Relaxed crystal structures

Cd(IO3)2 (P212121), relaxed in r2SCAN+D4:
{"group": "P2_12_12_1", "cell": {"a": 5.553, "b": 5.847, "c": 17.325}, "sites": [["Cd", "4a", 0.2073, 0.1733, 0.0935], ["I", "4a", 0.0348, 0.861, 0.9225], ["I", "4a", 0.2482, 0.7217, 0.2903], ["O", "4a", 0.0165, 0.0386, 0.2088], ["O", "4a", 0.043, 0.4751, 0.8373], ["O", "4a", 0.045, 0.6041, 0.5157], ["O", "4a", 0.1085, 0.4941, 0.6622], ["O", "4a", 0.1383, 0.8769, 0.3758], ["O", "4a", 0.2228, 0.1854, 0.5477]]}

BiCdO2I (P21/m), relaxed in r2SCAN+D4:
{"group": "P2_1/m", "cell": {"a": 7.68, "b": 4.228, "c": 6.905, "beta": 97.21}, "sites": [["Bi", "2e", 0.8967, 0.25, 0.1662], ["Cd", "2e", 0.3905, 0.25, 0.129], ["O", "2e", 0.0971, 0.25, 0.9603], ["O", "2e", 0.6438, 0.25, -0.0049], ["I", "2e", 0.2826, 0.25, 0.5074]]}

BiCdO2(IO3) (Aem2), relaxed in r2SCAN+D4:
{"group": "Aem2", "cell": {"a": 11.814, "b": 17.139, "c": 5.548}, "sites": [["Cd", "8d", 0.0762, 0.0818, 0], ["Bi", "4c", 0.0897, 0.25, 0.529], ["Bi", "4c", 0.3582, 0.25, 0.1222], ["I", "8d", 0.3662, 0.0833, 0.6465], ["O", "4a", 0, 0, 0.2476], ["O", "8d", 0.0059, 0.1721, 0.2616], ["O", "8d", 0.2906, 0.1488, 0.4501], ["O", "8d", 0.4413, 0.1494, 0.8536], ["O", "8d", 0.2634, 0.0447, 0.8549], ["O", "4c", 0.2122, 0.25, 0.9679]]}

Bi3CdO5I (P21), relaxed in r2SCAN+D4:
{"group": "P2_1", "cell": {"a": 7.498, "b": 4.202, "c": 12.611, "beta": 93.88}, "sites": [["Bi", "2a", 0.1063, 0.72, 0.1114], ["Bi", "2a", 0.6269, 0.7462, 0.1238], ["Bi", "2a", 0.4063, 0.2468, 0.312], ["Cd", "2a", 0.8962, 0.2305, 0.2965], ["O", "2a", 0.1309, 0.3182, -0.0061], ["O", "2a", 0.1527, 0.2656, 0.2226], ["O", "2a", 0.4393, 0.7427, 0.2519], ["O", "2a", 0.8738, 0.7279, 0.2193], ["O", "2a", 0.6218, 0.237, 0.1908], ["I", "2a", 0.775, 0.2434, 0.4998]]}

Bi3CdO5I (P-1), relaxed in r2SCAN+D4:
{"group": "P-1", "cell": {"a": 5.62, "b": 5.791, "c": 12.028, "alpha": 81.72, "beta": 95.05, "gamma": 89.13}, "sites": [["Bi", "2i", 0.8107, 0.9204, 0.1103], ["Bi", "2i", 0.2605, 0.4322, 0.1217], ["Bi", "2i", 0.7913, 0.3164, 0.3129], ["Cd", "2i", 0.3326, 0.8442, 0.2971], ["O", "2i", 0.84, 0.2022, -0.0293], ["O", "2i", 0.0407, 0.0942, 0.223], ["O", "2i", 0.0382, 0.5672, 0.2332], ["O", "2i", 0.5571, 0.1282, 0.2033], ["O", "2i", 0.5312, 0.5831, 0.2196], ["I", "2i", 0.7188, 0.7587, 0.4818]]}

BiCdO2I (Cmc21), relaxed in r2SCAN+rVV10:
{"group": "Cmc2_1", "cell": {"a": 5.765, "b": 14.117, "c": 5.496}, "sites": [["Cd", "4a", 0, 0.432, 0.21], ["Bi", "4a", 0, 0.0787, 0.2406], ["O", "8b", 0.2327, 0.0137, -0.0273], ["I", "4a", 0, 0.718, 0.3627]]}

Bi4Cd2O7I2 (P21), relaxed in r2SCAN+D4:
{"group": "P2_1", "cell": {"a": 7.573, "b": 4.212, "c": 19.504, "beta": 95.03}, "sites": [["Bi", "2a", 0.1094, 0.72, 0.0721], ["Bi", "2a", 0.6335, 0.7467, 0.0802], ["Bi", "2a", 0.4159, 0.2476, 0.2007], ["Bi", "2a", 0.3922, 0.242, 0.5593], ["Cd", "2a", 0.9073, 0.2297, 0.1911], ["Cd", "2a", 0.8857, 0.2419, 0.5467], ["O", "2a", 0.1292, 0.3247, 0.9957], ["O", "2a", 0.1601, 0.2681, 0.1439], ["O", "2a", 0.4469, 0.743, 0.1613], ["O", "2a", 0.8813, 0.727, 0.142], ["O", "2a", 0.6298, 0.2366, 0.1234], ["O", "2a", 0.598, 0.2416, 0.4853], ["O", "2a", 0.1438, 0.2419, 0.4983], ["I", "2a", 0.7891, 0.2416, 0.3226], ["I", "2a", 0.7678, 0.2456, 0.6801]]}

Bi3CdO5I (P21), relaxed in r2SCAN+D4:
{"group": "P2_1", "cell": {"a": 5.746, "b": 5.574, "c": 12.703, "beta": 98.11}, "sites": [["Bi", "2a", 0.0724, 0, 0.1076], ["Bi", "2a", 0.5672, 0.4934, 0.113], ["Bi", "2a", 0.6863, 0.9898, 0.2988], ["Cd", "2a", 0.1692, 0.5057, 0.2846], ["O", "2a", 0.2096, 0.4955, 0.0228], ["O", "2a", 0.4361, 0.2595, 0.2246], ["O", "2a", 0.8896, 0.7542, 0.1977], ["O", "2a", 0.4248, 0.755, 0.2056], ["O", "2a", 0.9066, 0.2323, 0.2135], ["I", "2a", 0.2356, 0.8289, 0.459]]}

CdAtIO6 (P212121), relaxed in r2SCAN+D4:
{"group": "P2_12_12_1", "cell": {"a": 5.619, "b": 5.82, "c": 16.869}, "sites": [["Cd", "4a", 0.1988, 0.1942, 0.0936], ["At", "4a", 0.0607, 0.8482, 0.9243], ["I", "4a", 0.2583, 0.7265, 0.2859], ["O", "4a", 0.0077, 0.0488, 0.2082], ["O", "4a", 0.0406, 0.4695, 0.8373], ["O", "4a", 0.0602, 0.601, 0.5123], ["O", "4a", 0.1167, 0.4887, 0.6669], ["O", "4a", 0.1529, 0.8911, 0.3753], ["O", "4a", 0.2122, 0.1556, 0.5393]]}

CdAtIO6 (P21), relaxed in r2SCAN+D4:
{"group": "P2_1", "cell": {"a": 5.554, "b": 5.749, "c": 17.209, "beta": 89.99}, "sites": [["Cd", "2a", 0.2075, 0.185, 0.8445], ["Cd", "2a", 0.2995, 0.8161, 0.3437], ["At", "2a", 0.4309, 0.1556, 0.1737], ["At", "2a", 0.2561, 0.7407, 0.0303], ["I", "2a", 0.0493, 0.8573, 0.6751], ["I", "2a", 0.2447, 0.2694, 0.5382], ["O", "2a", 0.0314, 0.0447, 0.961], ["O", "2a", 0.4581, 0.5132, 0.0857], ["O", "2a", 0.4607, 0.3892, 0.7658], ["O", "2a", 0.4104, 0.5071, 0.9194], ["O", "2a", 0.1321, 0.8987, 0.1253], ["O", "2a", 0.2745, 0.8251, 0.7954], ["O", "2a", 0.4911, 0.9564, 0.4588], ["O", "2a", 0.035, 0.4683, 0.5851], ["O", "2a", 0.0465, 0.6037, 0.2651], ["O", "2a", 0.1096, 0.4818, 0.4105], ["O", "2a", 0.3545, 0.1127, 0.6256], ["O", "2a", 0.2086, 0.1736, 0.2926]]}

CdAtIO6 (P21), relaxed in r2SCAN+rVV10:
{"group": "P2_1", "cell": {"a": 5.54, "b": 5.736, "c": 17.157, "beta": 90.02}, "sites": [["Cd", "2a", 0.207, 0.185, 0.8444], ["Cd", "2a", 0.2995, 0.8138, 0.344], ["At", "2a", 0.4291, 0.1552, 0.1741], ["At", "2a", 0.2571, 0.7412, 0.0298], ["I", "2a", 0.0518, 0.855, 0.675], ["I", "2a", 0.2437, 0.2661, 0.5375], ["O", "2a", 0.0319, 0.0449, 0.9612], ["O", "2a", 0.4588, 0.512, 0.0856], ["O", "2a", 0.4606, 0.3881, 0.7654], ["O", "2a", 0.4103, 0.506, 0.9194], ["O", "2a", 0.1324, 0.8991, 0.1255], ["O", "2a", 0.2731, 0.8238, 0.7953], ["O", "2a", 0.4907, 0.9533, 0.4594], ["O", "2a", 0.0348, 0.4666, 0.5848], ["O", "2a", 0.0463, 0.6023, 0.2652], ["O", "2a", 0.1088, 0.4798, 0.411], ["O", "2a", 0.3542, 0.11, 0.6256], ["O", "2a", 0.2087, 0.1718, 0.2929]]}
